Relaxed point defects in GeGa2Se2Br2 (R-3m)

Each is one defect in a periodic cell, named by the atoms that it adds and removes. Nearby atoms may have rearranged, and its site needn't be the most stable one. Unless it was free, the lattice is the bulk crystal's, which may come from another functional.

Ge in place of one Br atom (Br13Ga14Ge8Se14, charge -2, atomic moments summing to 0.6 μB), loosely relaxed in r2SCAN+rVV10:
49
Lattice="-9.5739 3.3165 0 -1.9148 9.9495 0 -1.9148 -1.1055 -14.5312" pbc="T T T"
Ge -4.023 8.722 -14.28
Ge -7.552 8.771 -14.188
Ge -5.701 5.927 -14.08
Br -7.758 4.351 -12.856
Br -5.708 1.217 -12.798
Br -3.801 4.431 -12.829
Br -11.422 10.933 -12.843
Br -11.543 4.374 -12.749
Br -9.65 7.621 -12.726
Ge -5.769 7.866 -12.617
Se -7.631 2.214 -9.613
Se -3.807 2.22 -9.603
Se -9.565 5.539 -9.625
Se -5.734 5.521 -9.636
Se -3.804 8.848 -9.638
Se -11.475 8.855 -9.63
Se -7.651 8.855 -9.648
Ga -5.728 1.093 -8.49
Ga -1.896 1.097 -8.493
Ga -7.658 4.426 -8.501
Ga -3.821 4.43 -8.495
Ga -9.564 7.747 -8.512
Ga -5.736 7.738 -8.538
Ga -11.477 11.058 -8.503
Ga -1.898 1.108 -6.07
Ga -7.643 4.421 -6.079
Ga -3.814 4.426 -6.074
Ga -9.569 7.73 -6.094
Ga -5.719 7.743 -6.106
Ga -11.481 11.065 -6.081
Ga -7.65 11.076 -6.069
Se -7.642 6.639 -4.979
Se -9.573 9.934 -4.974
Se -5.744 9.94 -4.962
Se -9.565 3.315 -4.94
Se -5.734 3.331 -4.942
Se -1.909 3.312 -4.945
Se -3.821 6.632 -4.948
Br -7.499 4.549 -1.875
Br -7.885 11.166 -1.942
Br -9.569 7.717 -1.81
Br -1.958 1.131 -1.718
Br -3.802 4.361 -1.744
Br -1.989 7.626 -1.595
Br -5.764 7.736 -1.609
Ge -5.767 3.298 -0.298
Ge -1.95 3.263 -0.102
Ge -7.628 6.569 -0.068
Ge -9.505 9.958 -0.062

Se in place of one Ga atom (Br14Ga13Ge7Se15, charge +1), relaxed in r2SCAN+rVV10:
49
Lattice="-9.5739 3.3165 0 -1.9148 9.9495 0 -1.9148 -1.1055 -14.5312" pbc="T T T"
Ge -7.659 2.216 -14.528
Ge -9.569 5.532 -14.525
Ge -5.748 5.536 -14.515
Ge -7.656 8.833 -14.522
Ge -3.836 8.844 -14.519
Br -5.74 1.105 -12.845
Br -11.493 4.418 -12.835
Br -7.667 4.413 -12.824
Br -3.831 4.409 -12.836
Br -9.583 7.739 -12.827
Br -5.748 7.734 -12.783
Br -11.496 11.053 -12.836
Se -7.636 2.151 -9.694
Se -3.792 2.147 -9.613
Se -5.779 5.236 -9.596
Se -9.523 5.603 -9.589
Se -11.573 8.847 -9.601
Se -7.903 9.02 -9.6
Se -3.567 9.014 -9.551
Se -5.732 7.722 -8.838
Ga -7.738 4.308 -8.455
Ga -5.754 1.203 -8.421
Ga -1.84 1.232 -8.412
Ga -3.794 4.296 -8.44
Ga -9.687 7.773 -8.425
Ga -11.364 11.021 -8.438
Ga -5.748 7.737 -6.198
Ga -1.859 1.167 -6.005
Ga -7.681 4.335 -6.041
Ga -3.819 4.34 -6.03
Ga -9.648 7.775 -6.016
Ga -11.412 11.073 -6.03
Ga -7.696 11.087 -6.012
Se -7.634 6.635 -5.103
Se -3.87 6.645 -5.106
Se -5.733 9.894 -5.067
Se -9.592 3.3 -4.861
Se -5.757 3.314 -4.868
Se -1.924 3.325 -4.81
Se -9.564 9.947 -4.847
Br -1.92 1.102 -1.697
Br -7.665 4.433 -1.685
Br -3.829 4.451 -1.688
Br -9.553 7.744 -1.696
Br -5.739 7.741 -1.697
Br -1.919 7.739 -1.69
Br -7.637 11.057 -1.688
Ge -1.912 3.318 -0.01
Ge -9.572 9.949 -0.002

Se in place of one Ga atom (Br14Ga13Ge7Se15, charge -1), loosely relaxed in r2SCAN+rVV10:
49
Lattice="-9.5739 3.3165 0 -1.9148 9.9495 0 -1.9148 -1.1055 -14.5312" pbc="T T T"
Ge -9.589 5.517 -14.523
Ge -3.851 8.831 -14.499
Ge -7.658 8.852 -14.496
Br -11.509 4.437 -12.854
Br -7.728 4.408 -12.867
Br -3.797 4.401 -12.884
Br -11.485 11.021 -12.855
Br -5.752 1.084 -12.813
Br -9.578 7.735 -12.818
Br -5.772 7.731 -12.817
Se -5.701 5.024 -10.051
Se -3.568 8.956 -9.866
Se -3.733 2.086 -9.577
Se -11.492 8.802 -9.561
Se -7.611 2.087 -9.529
Se -9.495 5.576 -9.535
Se -7.614 8.855 -9.349
Ga -3.928 4.354 -8.626
Ga -7.494 4.465 -8.568
Ga -11.565 11.075 -8.564
Ga -1.82 0.951 -8.547
Ga -5.673 1.185 -8.369
Ga -9.617 7.722 -8.391
Se -6.164 7.475 -8.04
Ga -3.964 4.446 -6.178
Ga -1.931 1.092 -6.121
Ga -7.674 4.468 -6.11
Ga -11.573 11.098 -6.142
Ga -9.644 7.757 -5.983
Ga -7.705 11.123 -5.961
Ga -5.986 7.852 -5.709
Se -9.599 3.331 -4.957
Se -2.057 3.327 -5.01
Se -3.935 6.656 -4.997
Se -5.809 3.38 -4.876
Se -9.672 9.995 -4.92
Se -5.777 10.071 -4.792
Se -7.849 6.579 -4.736
Br -1.901 1.095 -1.686
Br -7.67 4.41 -1.659
Br -3.844 4.45 -1.7
Br -9.62 7.742 -1.706
Br -5.74 7.737 -1.682
Br -1.932 7.744 -1.677
Br -7.646 11.074 -1.698
Ge -5.75 3.295 -0.002
Ge -1.91 3.318 -0.017
Ge -3.849 6.625 -0.001
Ge -9.572 9.943 0

Se in place of one Ga atom (Br14Ga13Ge7Se15, charge -3), loosely relaxed in r2SCAN+rVV10:
49
Lattice="-9.5739 3.3165 0 -1.9148 9.9495 0 -1.9148 -1.1055 -14.5312" pbc="T T T"
Ge -7.679 2.208 -14.522
Ge -3.847 2.231 -14.523
Ge -9.626 5.519 -14.503
Ge -5.766 5.528 -14.489
Ge -11.497 8.828 -14.522
Ge -3.824 8.822 -14.456
Ge -7.651 8.868 -14.475
Br -5.741 1.162 -12.836
Br -11.519 4.433 -12.814
Br -7.736 4.433 -12.846
Br -3.808 4.41 -12.85
Br -9.619 7.691 -12.848
Br -5.768 7.721 -12.8
Br -11.473 11.03 -12.807
Se -5.722 5.119 -10.06
Se -8 9.12 -10.107
Se -3.674 8.917 -9.816
Se -3.742 2.163 -9.538
Se -9.517 5.608 -9.524
Se -11.473 8.817 -9.489
Se -7.686 2.292 -9.348
Ga -5.732 0.989 -8.619
Ga -1.854 0.959 -8.553
Ga -3.945 4.486 -8.622
Ga -11.601 11.075 -8.551
Ga -7.473 4.7 -8.481
Ga -9.21 7.814 -8.488
Se -6.324 7.538 -7.78
Ga -3.947 4.454 -6.18
Ga -7.62 10.9 -6.17
Ga -1.936 1.018 -6.121
Ga -7.656 4.487 -6.057
Ga -9.529 7.716 -6.082
Ga -11.595 11.019 -6.114
Ga -5.888 7.648 -5.579
Se -1.999 3.291 -5.101
Se -5.771 3.227 -5.022
Se -9.592 3.274 -4.953
Se -9.607 9.94 -4.973
Se -3.821 6.536 -4.778
Se -5.747 9.997 -4.771
Se -7.874 6.524 -4.595
Br -1.911 1.094 -1.652
Br -7.688 4.368 -1.669
Br -3.854 4.447 -1.692
Br -9.611 7.794 -1.711
Br -1.935 7.759 -1.654
Br -7.633 11.083 -1.673
Br -5.743 7.765 -1.631

Se in place of one Ga atom (Br14Ga13Ge7Se15, charge -2, atomic moments summing to 0.6 μB), loosely relaxed in r2SCAN+rVV10:
49
Lattice="-9.5739 3.3165 0 -1.9148 9.9495 0 -1.9148 -1.1055 -14.5312" pbc="T T T"
Ge -7.671 2.188 -14.523
Ge -9.603 5.515 -14.512
Ge -5.765 5.518 -14.525
Ge -11.49 8.834 -14.52
Ge -3.842 8.831 -14.489
Ge -7.659 8.861 -14.474
Br -7.735 4.415 -12.865
Br -3.8 4.401 -12.872
Br -5.758 1.104 -12.803
Br -11.512 4.431 -12.833
Br -9.59 7.724 -12.818
Br -5.766 7.723 -12.817
Br -11.491 11.026 -12.834
Se -5.729 5.015 -10.099
Se -3.646 8.96 -9.834
Se -7.715 8.946 -9.675
Se -3.754 2.143 -9.545
Se -7.684 2.195 -9.456
Se -9.519 5.606 -9.537
Se -11.509 8.842 -9.533
Ga -3.962 4.44 -8.62
Ga -1.849 0.98 -8.549
Ga -5.733 1.091 -8.493
Ga -7.5 4.584 -8.529
Ga -9.483 7.803 -8.471
Ga -11.615 11.096 -8.539
Se -6.102 7.276 -7.907
Ga -3.951 4.492 -6.172
Ga -1.92 1.066 -6.124
Ga -7.672 4.487 -6.086
Ga -11.594 11.062 -6.106
Ga -7.681 11.051 -6.067
Ga -9.565 7.752 -6.047
Ga -5.894 7.749 -5.667
Se -2.008 3.327 -5.079
Se -9.599 3.307 -4.941
Se -5.783 3.325 -4.945
Se -9.64 9.978 -4.941
Se -3.855 6.599 -4.826
Se -5.768 10.043 -4.818
Se -7.846 6.569 -4.678
Br -1.909 1.096 -1.676
Br -7.67 4.402 -1.662
Br -3.848 4.435 -1.691
Br -5.746 7.747 -1.658
Br -1.928 7.748 -1.666
Br -9.631 7.755 -1.698
Br -7.643 11.073 -1.689
Ge -1.917 3.316 -0.001

Se in place of one Ge atom (Br14Ga14Ge6Se15, charge -2), loosely relaxed in r2SCAN+rVV10:
49
Lattice="-9.5739 3.3165 0 -1.9148 9.9495 0 -1.9148 -1.1055 -14.5312" pbc="T T T"
Ge -9.567 5.48 -14.48
Se -5.301 8.363 -14.018
Br -3.786 4.432 -13.038
Br -11.516 10.998 -12.981
Br -7.728 4.271 -12.859
Br -9.367 7.819 -12.899
Br -5.63 1.11 -12.842
Br -11.414 4.664 -12.824
Br -5.713 7.247 -11.952
Se -7.646 2.225 -9.606
Se -3.8 2.227 -9.58
Se -9.546 5.545 -9.595
Se -11.475 8.857 -9.606
Se -3.789 8.899 -9.551
Se -7.653 8.887 -9.524
Se -5.719 5.508 -9.417
Ga -9.578 7.744 -8.457
Ga -11.465 11.06 -8.466
Ga -1.881 1.144 -8.429
Ga -5.737 1.153 -8.443
Ga -7.695 4.395 -8.425
Ga -3.753 4.398 -8.413
Ga -5.719 7.789 -8.427
Ga -1.89 1.127 -6.003
Ga -7.668 4.419 -6.015
Ga -3.798 4.42 -6.001
Ga -9.576 7.731 -6.039
Ga -5.74 7.764 -6.018
Ga -11.47 11.063 -6.045
Ga -7.647 11.081 -6.029
Se -9.567 3.298 -4.886
Se -5.744 3.337 -4.914
Se -1.896 3.318 -4.863
Se -7.66 6.633 -4.92
Se -3.823 6.644 -4.935
Se -9.566 9.939 -4.944
Se -5.741 9.973 -4.911
Br -1.846 7.527 -1.951
Br -7.898 11.204 -2.044
Br -1.821 1.074 -1.914
Br -5.711 7.827 -1.936
Br -3.841 4.405 -1.778
Br -9.501 7.67 -1.772
Br -7.714 4.434 -1.587
Ge -3.747 6.983 -0.332
Ge -5.7 10.116 -0.265
Ge -5.861 3.349 -0.097
Ge -9.506 10.046 -0.145
Ge -1.866 3.333 -0.03

Se in place of one Ge atom (Br14Ga14Ge6Se15, charge -4), loosely relaxed in r2SCAN+rVV10:
49
Lattice="-9.5739 3.3165 0 -1.9148 9.9495 0 -1.9148 -1.1055 -14.5312" pbc="T T T"
Ge -3.904 2.067 -14.281
Ge -9.666 5.466 -14.305
Ge -7.687 8.898 -14.35
Ge -5.494 5.565 -13.952
Br -9.687 7.586 -12.889
Br -5.758 1.163 -12.597
Br -5.792 7.979 -12.596
Br -11.27 4.451 -12.5
Br -7.351 4.665 -12.506
Br -11.309 10.912 -12.454
Br -3.809 4.278 -12.424
Se -3.751 2.152 -9.668
Se -11.466 8.85 -9.663
Se -7.683 8.781 -9.748
Se -7.625 2.207 -9.6
Se -9.529 5.472 -9.598
Se -3.791 8.84 -9.629
Se -5.711 5.497 -9.541
Ga -5.687 1.023 -8.608
Ga -9.581 7.705 -8.551
Ga -5.76 7.758 -8.559
Ga -1.885 1.066 -8.456
Ga -3.759 4.355 -8.533
Ga -11.47 11.035 -8.477
Ga -7.635 4.385 -8.419
Ga -9.56 7.714 -6.159
Ga -5.777 7.742 -6.163
Ga -7.566 10.946 -6.216
Ga -3.79 4.326 -6.136
Ga -1.859 1.075 -6.021
Ga -7.651 4.368 -6.001
Ga -11.476 11.031 -6.041
Se -5.681 3.159 -5.057
Se -3.913 6.555 -5.082
Se -9.484 9.905 -5.058
Se -7.676 6.644 -5.008
Se -1.875 3.309 -4.929
Se -5.72 9.893 -4.936
Se -9.559 3.264 -4.839
Br -6.714 4.885 -2.573
Br -1.986 6.975 -2.641
Br -2.475 1.402 -1.817
Br -9.441 7.482 -1.492
Br -8.001 11.152 -1.475
Br -5.561 7.889 -1.384
Br -3.729 4.502 -1.051
Se -9.163 3.233 -0.899
Ge -10.565 10.912 -0.371
Ge -6.874 3.583 -0.256

Se in place of one Ge atom (Br14Ga14Ge6Se15, charge -6), loosely relaxed in r2SCAN+rVV10:
49
Lattice="-9.5739 3.3165 0 -1.9148 9.9495 0 -1.9148 -1.1055 -14.5312" pbc="T T T"
Ge -3.736 2.208 -14.387
Ge -7.673 8.964 -14.316
Br -9.625 7.506 -12.952
Br -7.561 4.548 -12.837
Br -5.472 1.204 -12.696
Br -3.943 4.561 -12.677
Br -5.961 7.823 -12.722
Br -11.437 4.558 -12.626
Br -10.747 10.613 -12.289
Se -7.262 2.538 -10.003
Se -9.474 5.529 -9.603
Se -11.47 8.803 -9.605
Se -3.7 8.906 -9.584
Se -3.709 2.29 -9.51
Se -5.626 5.656 -9.543
Se -7.595 8.852 -9.525
Ga -5.769 1.211 -8.622
Ga -1.825 1.116 -8.475
Ga -7.534 4.415 -8.529
Ga -9.577 7.735 -8.514
Ga -3.756 4.518 -8.387
Ga -5.54 7.815 -8.405
Ga -11.015 11.154 -8.446
Ga -7.893 10.962 -6.231
Ga -1.957 1.085 -6.059
Ga -7.792 4.293 -6.109
Ga -2.389 7.537 -6.102
Ga -9.714 7.71 -6.121
Ga -3.993 4.422 -5.974
Ga -5.79 7.633 -6.004
Se -7.836 6.567 -5.077
Se -5.864 9.93 -5.055
Se -5.893 3.14 -5.029
Se -9.683 9.853 -5.007
Se -9.681 3.276 -4.926
Se -2.034 3.291 -4.931
Se -4.293 6.371 -4.562
Br -7.106 4.796 -2.326
Br -2.024 7.155 -2.266
Br -7.787 11.12 -1.767
Br -9.462 7.615 -1.736
Br -2.052 1.236 -1.572
Br -5.748 7.95 -1.561
Br -3.788 4.374 -1.403
Se -10.818 12.889 -0.161
Ge -6.534 3.355 -0.134
Ge -9.981 10.636 -0.058
Ge -7.768 6.567 -0.019
Ge -3.782 6.661 -0.007

Se in place of one Ge atom (Br14Ga14Ge6Se15, charge -1, atomic moments summing to 0.8 μB), loosely relaxed in r2SCAN+rVV10:
49
Lattice="-9.5739 3.3165 0 -1.9148 9.9495 0 -1.9148 -1.1055 -14.5312" pbc="T T T"
Se -5.319 8.356 -13.939
Br -5.684 1.044 -12.967
Br -3.778 4.448 -13.037
Br -9.3 7.828 -12.99
Br -11.562 11.028 -13.009
Br -7.728 4.251 -12.886
Br -11.404 4.681 -12.907
Br -5.743 7.183 -11.941
Se -7.655 2.231 -9.608
Se -3.813 2.228 -9.593
Se -9.549 5.556 -9.581
Se -11.477 8.86 -9.588
Se -7.656 8.89 -9.524
Se -3.797 8.894 -9.546
Se -5.729 5.517 -9.413
Ga -11.467 11.066 -8.455
Ga -1.895 1.147 -8.439
Ga -5.746 1.158 -8.449
Ga -7.702 4.396 -8.417
Ga -3.761 4.395 -8.416
Ga -9.576 7.755 -8.437
Ga -5.727 7.795 -8.414
Ga -1.892 1.142 -6.014
Ga -7.67 4.422 -6
Ga -3.802 4.424 -5.997
Ga -9.569 7.741 -6.014
Ga -5.737 7.766 -6.006
Ga -11.472 11.066 -6.032
Ga -7.642 11.086 -6.035
Se -9.581 3.307 -4.883
Se -5.745 3.333 -4.904
Se -1.902 3.327 -4.86
Se -7.654 6.636 -4.904
Se -3.823 6.644 -4.921
Se -9.554 9.959 -4.926
Se -5.733 9.981 -4.92
Br -1.925 1.143 -1.889
Br -1.804 7.563 -1.908
Br -5.693 7.903 -1.917
Br -7.653 11.065 -1.896
Br -3.87 4.481 -1.785
Br -9.515 7.662 -1.787
Br -7.73 4.389 -1.629
Ge -3.729 6.925 -0.34
Ge -5.674 10.074 -0.227
Ge -5.878 3.37 -0.082
Ge -1.849 3.35 -0.132
Ge -9.548 10.031 -0.089
Ge -7.65 6.538 -0.025

Se in place of one Br atom (Br13Ga14Ge7Se15, charge -1), loosely relaxed in r2SCAN+rVV10:
49
Lattice="-9.5739 3.3165 0 -1.9148 9.9495 0 -1.9148 -1.1055 -14.5312" pbc="T T T"
Ge -5.747 5.648 -14.385
Ge -7.558 8.788 -14.386
Ge -3.921 8.783 -14.395
Se -5.744 7.737 -12.933
Br -5.724 1.151 -12.827
Br -11.496 4.412 -12.809
Br -7.714 4.428 -12.823
Br -3.818 4.421 -12.804
Br -9.577 7.723 -12.799
Br -11.471 11.006 -12.829
Se -7.657 2.219 -9.61
Se -3.824 2.219 -9.604
Se -9.569 5.531 -9.604
Se -5.739 5.534 -9.608
Se -11.484 8.853 -9.603
Se -7.653 8.856 -9.609
Se -3.826 8.852 -9.613
Ga -5.745 1.109 -8.483
Ga -1.915 1.105 -8.483
Ga -7.659 4.423 -8.483
Ga -3.83 4.424 -8.482
Ga -9.572 7.741 -8.487
Ga -5.746 7.742 -8.486
Ga -11.493 11.06 -8.484
Ga -1.908 1.101 -6.058
Ga -7.66 4.426 -6.059
Ga -3.826 4.425 -6.059
Ga -9.571 7.743 -6.064
Ga -5.743 7.746 -6.06
Ga -11.493 11.058 -6.059
Ga -7.657 11.052 -6.058
Se -9.575 3.31 -4.928
Se -5.75 3.311 -4.949
Se -1.913 3.31 -4.946
Se -7.664 6.635 -4.941
Se -3.838 6.632 -4.933
Se -9.583 9.947 -4.941
Se -5.744 9.947 -4.929
Br -3.801 4.286 -1.781
Br -7.55 4.524 -1.772
Br -7.78 11.119 -1.774
Br -1.891 1.098 -1.678
Br -9.569 7.745 -1.745
Br -1.924 7.725 -1.677
Br -5.734 7.772 -1.666
Ge -5.742 3.32 -0.156
Ge -1.952 3.329 -0.046
Ge -7.654 6.602 -0.025
Ge -9.548 9.971 -0.038

Br in place of one Ga atom (Br15Ga13Ge7Se14, charge -2), loosely relaxed in r2SCAN+rVV10:
49
Lattice="-9.5739 3.3165 0 -1.9148 9.9495 0 -1.9148 -1.1055 -14.5312" pbc="T T T"
Ge -3.85 2.226 -14.521
Ge -9.629 5.519 -14.503
Ge -5.773 5.52 -14.487
Ge -11.507 8.834 -14.517
Ge -3.837 8.829 -14.475
Ge -7.669 8.866 -14.477
Br -5.761 1.134 -12.837
Br -11.526 4.447 -12.828
Br -7.733 4.42 -12.847
Br -3.835 4.414 -12.843
Br -9.62 7.701 -12.843
Br -5.78 7.721 -12.818
Br -11.483 11.022 -12.832
Se -5.774 5.226 -9.959
Se -7.9 8.989 -9.956
Se -3.638 8.945 -9.913
Se -3.804 2.154 -9.564
Se -9.567 5.572 -9.555
Se -11.562 8.819 -9.542
Se -7.694 2.196 -9.412
Ga -1.905 0.947 -8.592
Ga -5.733 0.952 -8.577
Ga -4.005 4.444 -8.603
Ga -7.567 4.505 -8.568
Ga -9.462 7.825 -8.595
Ga -11.662 11.078 -8.563
Br -5.841 7.688 -7.597
Ga -1.93 1.012 -6.155
Ga -3.918 4.445 -6.165
Ga -9.514 7.755 -6.155
Ga -7.643 4.469 -6.117
Ga -11.58 11.045 -6.12
Ga -7.641 10.961 -6.129
Ga -5.772 7.718 -5.318
Se -1.942 3.293 -5.147
Se -9.574 3.303 -4.974
Se -5.771 3.256 -4.998
Se -9.619 9.944 -4.983
Se -3.749 6.526 -4.724
Se -7.827 6.559 -4.699
Se -5.742 10.066 -4.716
Br -7.693 4.387 -1.675
Br -3.858 4.428 -1.685
Br -9.621 7.766 -1.703
Br -1.936 7.763 -1.651
Br -7.664 11.072 -1.676
Br -1.914 1.101 -1.65
Br -5.756 7.753 -1.644
Ge -5.77 3.309 -0.003

Br in place of one Ga atom (Br15Ga13Ge7Se14, charge -1, atomic moments summing to 0.6 μB), loosely relaxed in r2SCAN+rVV10:
49
Lattice="-9.5739 3.3165 0 -1.9148 9.9495 0 -1.9148 -1.1055 -14.5312" pbc="T T T"
Ge -9.623 5.521 -14.526
Ge -5.773 5.52 -14.51
Ge -3.844 8.835 -14.502
Ge -7.674 8.86 -14.512
Br -5.761 1.122 -12.852
Br -7.725 4.42 -12.852
Br -3.846 4.417 -12.853
Br -9.616 7.71 -12.855
Br -11.521 4.448 -12.848
Br -5.782 7.726 -12.834
Br -11.493 11.024 -12.847
Se -5.779 5.223 -9.901
Se -7.9 9 -9.861
Se -3.601 8.982 -9.909
Se -3.803 2.155 -9.577
Se -9.557 5.574 -9.565
Se -11.564 8.821 -9.566
Se -7.67 2.136 -9.484
Ga -1.885 0.981 -8.565
Ga -3.967 4.415 -8.566
Ga -7.592 4.454 -8.557
Ga -11.641 11.073 -8.552
Ga -5.702 1.008 -8.498
Ga -9.532 7.8 -8.539
Br -5.839 7.733 -7.674
Ga -1.928 1.035 -6.128
Ga -7.657 4.431 -6.104
Ga -3.903 4.426 -6.13
Ga -9.543 7.757 -6.108
Ga -11.567 11.046 -6.115
Ga -7.646 10.977 -6.066
Ga -5.783 7.715 -5.37
Se -1.943 3.296 -5.085
Se -9.581 3.293 -4.965
Se -5.778 3.269 -4.973
Se -9.623 9.949 -4.96
Se -3.761 6.538 -4.763
Se -7.822 6.546 -4.738
Se -5.742 10.048 -4.728
Br -1.916 1.109 -1.673
Br -7.687 4.396 -1.685
Br -3.86 4.423 -1.694
Br -5.759 7.749 -1.677
Br -9.616 7.757 -1.708
Br -1.938 7.759 -1.67
Br -7.675 11.071 -1.687
Ge -5.774 3.312 -0.01
Ge -1.934 3.327 -0.009
Ge -9.597 9.946 0.001

Br in place of one Ge atom (Br15Ga14Ge6Se14, charge -1), loosely relaxed in r2SCAN+rVV10:
49
Lattice="-9.5739 3.3165 0 -1.9148 9.9495 0 -1.9148 -1.1055 -14.5312" pbc="T T T"
Br -5.32 8.126 -13.668
Br -3.75 4.347 -13.057
Br -5.636 1.02 -12.957
Br -7.73 4.228 -12.903
Br -11.42 4.532 -12.948
Br -9.42 7.722 -12.915
Br -11.452 10.959 -12.939
Br -5.675 6.773 -11.562
Se -7.66 2.299 -9.641
Se -3.819 2.3 -9.631
Se -9.564 5.623 -9.638
Se -11.474 8.923 -9.641
Se -7.645 8.975 -9.564
Se -3.805 8.974 -9.573
Se -5.739 5.641 -9.254
Ga -5.751 1.236 -8.466
Ga -1.901 1.223 -8.463
Ga -9.564 7.823 -8.483
Ga -11.475 11.124 -8.488
Ga -7.792 4.434 -8.435
Ga -3.688 4.432 -8.432
Ga -5.734 7.993 -8.357
Ga -9.571 7.812 -6.058
Ga -11.468 11.135 -6.064
Ga -1.9 1.203 -6.032
Ga -7.674 4.499 -6.012
Ga -3.812 4.499 -6.012
Ga -5.746 7.87 -5.96
Ga -7.64 11.153 -6.046
Se -9.56 10.02 -4.962
Se -9.581 3.372 -4.908
Se -5.752 3.412 -4.932
Se -1.899 3.396 -4.9
Se -7.669 6.706 -4.923
Se -3.817 6.717 -4.948
Se -5.737 10.079 -4.887
Br -5.655 7.742 -1.96
Br -7.713 11.069 -1.953
Br -1.893 1.083 -1.887
Br -3.838 4.438 -1.854
Br -1.844 7.56 -1.862
Br -9.486 7.652 -1.807
Br -7.73 4.339 -1.635
Ge -3.732 6.619 -0.418
Ge -5.733 10.019 -0.349
Ge -1.811 3.184 -0.113
Ge -5.908 3.285 -0.066
Ge -9.521 9.947 -0.066
Ge -7.655 6.521 -0.045

Br in place of one Ge atom (Br15Ga14Ge6Se14, charge -3), loosely relaxed in r2SCAN+rVV10:
49
Lattice="-9.5739 3.3165 0 -1.9148 9.9495 0 -1.9148 -1.1055 -14.5312" pbc="T T T"
Ge -9.725 5.519 -14.493
Ge -3.775 2.207 -14.441
Ge -7.612 8.958 -14.437
Ge -11.74 9.42 -14.385
Br -9.622 7.565 -12.952
Br -5.569 1.204 -12.765
Br -7.696 4.394 -12.844
Br -3.954 4.636 -12.77
Br -5.961 7.746 -12.838
Br -11.515 4.63 -12.641
Br -10.799 10.623 -12.198
Se -7.689 8.839 -9.651
Se -3.838 2.2 -9.612
Se -9.559 5.5 -9.589
Se -5.762 5.518 -9.593
Se -11.523 8.803 -9.562
Se -3.831 8.834 -9.643
Se -7.663 2.25 -9.546
Ga -5.751 1.081 -8.503
Ga -1.927 1.082 -8.495
Ga -3.861 4.387 -8.462
Ga -9.587 7.712 -8.492
Ga -5.772 7.745 -8.524
Ga -11.51 11.039 -8.485
Ga -7.657 4.432 -8.412
Ga -1.916 1.089 -6.063
Ga -3.855 4.38 -6.059
Ga -9.587 7.734 -6.083
Ga -5.776 7.744 -6.103
Ga -11.518 11.041 -6.054
Ga -7.652 11.008 -6.092
Ga -7.679 4.42 -5.995
Se -5.754 3.244 -4.96
Se -3.893 6.606 -4.98
Se -9.587 9.931 -4.965
Se -9.609 3.288 -4.899
Se -1.923 3.296 -4.942
Se -7.685 6.664 -4.946
Se -5.745 9.928 -4.932
Br -7.183 4.748 -2.275
Br -2.074 7.25 -2.109
Br -7.848 11.137 -1.779
Br -9.511 7.722 -1.685
Br -5.777 7.938 -1.676
Br -1.95 1.2 -1.592
Br -3.84 4.322 -1.593
Ge -6.218 3.431 -0.239
Ge -3.853 6.669 -0.16
Br -10.739 12.937 0.001

Br in place of one Ge atom (Br15Ga14Ge6Se14, charge -2, atomic moments summing to 0.8 μB), relaxed in r2SCAN+rVV10:
49
Lattice="-9.5739 3.3165 0 -1.9148 9.9495 0 -1.9148 -1.1055 -14.5312" pbc="T T T"
Ge -3.776 2.187 -14.49
Ge -9.684 5.468 -14.482
Br -10.617 1.936 -14.432
Ge -7.693 8.906 -14.363
Ge -11.68 9.44 -14.437
Br -3.928 4.608 -12.867
Br -9.61 7.469 -12.92
Br -5.931 7.731 -12.881
Br -5.497 1.387 -12.831
Br -7.783 4.365 -12.834
Br -11.614 4.667 -12.733
Br -10.542 10.526 -12.283
Se -7.722 8.828 -9.671
Se -3.85 2.194 -9.599
Se -9.598 5.506 -9.616
Se -5.785 5.509 -9.587
Se -11.54 8.819 -9.58
Se -3.851 8.837 -9.65
Se -7.672 2.233 -9.533
Ga -5.762 1.058 -8.499
Ga -1.937 1.077 -8.487
Ga -3.868 4.391 -8.472
Ga -9.619 7.71 -8.504
Ga -5.797 7.747 -8.534
Ga -11.538 11.044 -8.48
Ga -7.703 4.431 -8.43
Ga -1.932 1.071 -6.059
Ga -3.878 4.38 -6.069
Ga -9.599 7.726 -6.093
Ga -5.778 7.732 -6.108
Ga -7.681 11.006 -6.09
Ga -7.688 4.424 -6.014
Ga -11.539 11.042 -6.048
Se -5.773 3.243 -4.969
Se -1.944 3.291 -4.964
Se -3.906 6.59 -4.966
Se -7.695 6.662 -4.95
Se -9.615 9.919 -4.964
Se -9.606 3.297 -4.899
Se -5.775 9.917 -4.939
Br -7.02 4.786 -2.218
Br -2.144 7.39 -2.026
Br -7.856 11.118 -1.807
Br -3.682 4.268 -1.602
Br -9.625 7.697 -1.63
Br -5.835 8.028 -1.628
Br -1.919 1.216 -1.449
Ge -6.139 3.414 -0.192
Ge -3.843 6.704 -0.163

Br in place of one Se atom (Br15Ga14Ge7Se13, charge +1), loosely relaxed in r2SCAN+rVV10:
49
Lattice="-9.5739 3.3165 0 -1.9148 9.9495 0 -1.9148 -1.1055 -14.5312" pbc="T T T"
Br -5.747 1.097 -12.847
Br -11.488 4.404 -12.843
Br -7.661 4.413 -12.847
Br -3.833 4.415 -12.847
Br -9.576 7.729 -12.849
Br -5.739 7.732 -12.842
Br -11.496 11.051 -12.844
Se -7.65 2.202 -9.656
Se -3.825 2.228 -9.648
Se -9.568 5.521 -9.641
Se -5.751 5.517 -9.637
Se -11.494 8.852 -9.645
Se -7.649 8.853 -9.641
Br -3.83 8.856 -9.538
Ga -5.725 1.109 -8.49
Ga -7.67 4.393 -8.488
Ga -3.838 4.433 -8.486
Ga -9.578 7.738 -8.51
Ga -1.921 1.307 -8.422
Ga -5.923 7.631 -8.421
Ga -11.3 10.95 -8.418
Ga -7.654 4.421 -6.062
Ga -3.831 4.421 -6.062
Ga -9.573 7.739 -6.079
Ga -7.653 11.053 -6.062
Ga -1.907 1.102 -6.004
Ga -5.756 7.735 -6.003
Ga -11.485 11.045 -5.998
Se -9.572 3.302 -4.928
Se -5.75 3.306 -4.949
Se -1.916 3.325 -4.941
Se -7.687 6.621 -4.93
Se -3.842 6.631 -4.93
Se -9.558 9.931 -4.932
Se -5.741 9.94 -4.927
Br -1.91 1.111 -1.709
Br -7.648 4.426 -1.709
Br -3.82 4.423 -1.705
Br -9.568 7.74 -1.707
Br -5.737 7.743 -1.708
Br -1.907 7.736 -1.711
Br -7.652 11.056 -1.706
Ge -9.569 3.317 -0.016
Ge -5.744 3.315 -0.012
Ge -1.915 3.314 -0.017
Ge -7.657 6.629 -0.013
Ge -3.825 6.635 -0.012
Ge -9.574 9.946 -0.014
Ge -5.744 9.947 -0.014
